Relaxed structures from a DFT study of the aqueous equilibrium [Mo(H2O)6]³⁺ + NO3⁻ ⇌ [Mo(NO3)(H2O)5]²⁺ + H2O; ligand, in any protonation state: nitrate

They can include metastable forms and fragments. Learned potentials proposed many of the starting structures.

A dissolved species (10 H, 1 Mo, 1 N and 8 O atoms, charge +2, quartet), relaxed in B3LYP-D4 in a continuum of water:
20
pbc="F F F"
Mo -0.242 0.044 -0.04
O 1.179 0.987 1.183
N 2.429 0.708 1.402
O 2.933 -0.296 0.883
O 3.054 1.47 2.127
O 0.533 1.087 -1.741
O -1.504 1.73 0.353
O -1.82 -0.763 -1.242
O -0.998 -1.007 1.664
O 1.001 -1.634 -0.437
H -1.834 -0.703 2.06
H -2.468 1.594 0.36
H 1.096 -1.935 -1.358
H -2.192 -1.63 -0.999
H -0.085 1.634 -2.257
H -1.708 -0.765 -2.209
H 1.065 0.582 -2.382
H -1.047 -1.978 1.614
H -1.293 2.308 1.108
H 1.902 -1.433 -0.089

A dissolved species (10 H, 1 Mo, 1 N and 8 O atoms, charge +2, quartet), relaxed in B3LYP-D4 in a continuum of water:
20
pbc="F F F"
Mo 0.218 0.001 0.065
O -0.769 0.875 -1.567
N -1.844 0.49 -2.19
O -2.315 1.258 -3.018
O -2.334 -0.615 -1.931
O 1.847 -0.539 -1.214
O -1.422 0.522 1.334
O 1.288 -0.785 1.747
O 1.123 1.92 0.356
O -0.612 -1.934 -0.259
H 2.139 -1.468 -1.218
H 2.651 0.01 -1.185
H -1.887 -0.196 1.798
H -1.285 1.235 1.983
H 2.259 -0.844 1.691
H 1.077 -0.441 2.633
H 1.5 2.12 1.232
H 0.633 2.711 0.072
H -0.87 -2.464 0.517
H -1.397 -1.857 -0.845

A dissolved species (10 H, 1 Mo, 1 N and 8 O atoms, charge +2, quartet), relaxed in B3LYP-D4 in a continuum of water:
20
pbc="F F F"
Mo 0.111 0.187 -0.075
O -1.785 -0.063 0.786
N -2.572 -1.099 0.765
O -3.561 -1.064 1.484
O -2.3 -2.055 0.03
O -0.19 -1.322 -1.546
O -0.709 1.62 -1.44
O 0.392 1.755 1.354
O 0.916 -1.262 1.275
O 2.066 0.522 -0.883
H -0.924 -1.909 -1.256
H 0.567 -1.887 -1.785
H -0.506 2.561 -1.288
H -0.597 1.459 -2.394
H 1.301 2.04 1.558
H -0.085 1.703 2.202
H 1.435 -0.941 2.034
H 1.403 -2.018 0.9
H 2.831 0.465 -0.282
H 2.204 1.309 -1.44

A dissolved species with 12 outer waters (34 H, 1 Mo, 1 N and 20 O atoms, charge +2, quartet), relaxed in B3LYP-D4 in a continuum of water:
56
pbc="F F F"
Mo 0.07 0.21 1.805
O 0.784 0.492 3.777
N 2.006 0.369 4.197
O 2.887 0.034 3.405
O 2.217 0.6 5.388
O 1.658 1.315 0.9
O -1.03 2.059 1.947
O -0.871 -0.033 -0.092
O -1.57 -0.905 2.62
O 1.111 -1.622 1.476
H -2.43 -0.45 2.421
H -2.001 1.865 1.99
H 0.472 -2.376 1.331
H -1.752 0.426 -0.181
H 1.295 2.041 0.337
H -0.377 0.308 -0.903
H 2.214 0.712 0.329
H -1.587 -1.824 2.239
H -0.867 2.578 1.121
H 1.734 -1.545 0.71
O -0.987 -3.243 1.392
H -1.366 -3.26 0.49
H -1.024 -4.166 1.748
O -2.401 -0.257 -3.076
H -2.29 -1.138 -2.661
H -2.868 -0.412 -3.912
O -1.009 -5.743 2.485
H -1.893 -6.111 2.644
H -0.562 -6.41 1.94
O 2.373 -0.103 -3.008
H 3.013 0.626 -3.233
H 2.452 -0.766 -3.71
O 4.056 1.965 -3.352
H 3.904 2.502 -4.144
H 3.772 2.533 -2.594
O -1.983 -2.387 -1.161
H -2.909 -2.359 -0.874
H -1.568 -1.607 -0.731
O -0.015 1.006 -2.32
H 0.815 0.601 -2.674
H -0.766 0.625 -2.825
O -3.49 0.858 1.954
H -4.329 1.065 2.394
H -3.671 0.852 0.99
O 0.023 3.047 -0.429
H -0.1 2.488 -1.229
H 0.018 3.968 -0.732
O -3.21 1.087 -0.795
H -3.104 2.038 -0.953
H -3.11 0.663 -1.68
O 2.831 -0.682 -0.406
H 3.779 -0.844 -0.281
H 2.697 -0.574 -1.384
O 3.241 3.434 -1.17
H 2.273 3.516 -1.158
H 3.445 2.931 -0.365

A dissolved species with 12 outer waters (34 H, 1 Mo, 1 N and 20 O atoms, charge +2, quartet), relaxed in B3LYP-D4 in a continuum of water:
56
pbc="F F F"
Mo 1.481 1.125 0.192
O 3.38 1.895 0.784
N 4.547 1.651 0.287
O 4.681 0.742 -0.543
O 5.486 2.343 0.674
O 1.755 1.934 -1.765
O 0.669 3.009 0.847
O -0.477 0.499 -0.256
O 1.209 0.27 2.129
O 2.324 -0.718 -0.462
H 0.312 0.414 2.556
H -0.232 2.993 1.335
H 1.881 -1.269 -1.178
H -0.722 -0.413 0.097
H 1.214 2.757 -1.924
H -0.807 0.538 -1.198
H 1.592 1.312 -2.529
H 1.319 -0.726 2.112
H 1.268 3.566 1.373
H 3.255 -0.568 -0.721
O -1.577 2.939 2.085
H -2.319 2.894 1.463
H -1.546 2.051 2.532
O 0.297 4.165 -1.736
H -0.607 4.08 -2.077
H 0.223 3.994 -0.775
O 1.272 -2.387 1.885
H 0.431 -2.364 1.367
H 1.964 -2.489 1.212
O -1.069 -1.924 0.546
H -1.848 -1.884 1.146
H -1.363 -2.261 -0.333
O -0.987 0.778 5.97
H -1.821 1.009 6.409
H -0.698 -0.037 6.411
O -1.179 0.555 3.253
H -1.147 0.6 4.24
H -1.813 -0.162 3.024
O -2.926 -4.125 -3.607
H -3.322 -4.833 -3.074
H -2.395 -4.59 -4.273
O 1.212 -2.132 -2.375
H 0.242 -2.335 -2.283
H 1.654 -2.966 -2.596
O -1.455 -2.355 -2.103
H -1.648 -1.45 -2.43
H -1.984 -2.983 -2.651
O -1.367 0.371 -2.759
H -1.986 1.024 -3.118
H -0.547 0.428 -3.305
O 1.183 0.225 -3.729
H 1.315 -0.697 -3.4
H 1.584 0.274 -4.609
O -2.955 -1.463 2.492
H -3.837 -1.144 2.241
H -3.116 -2.161 3.146
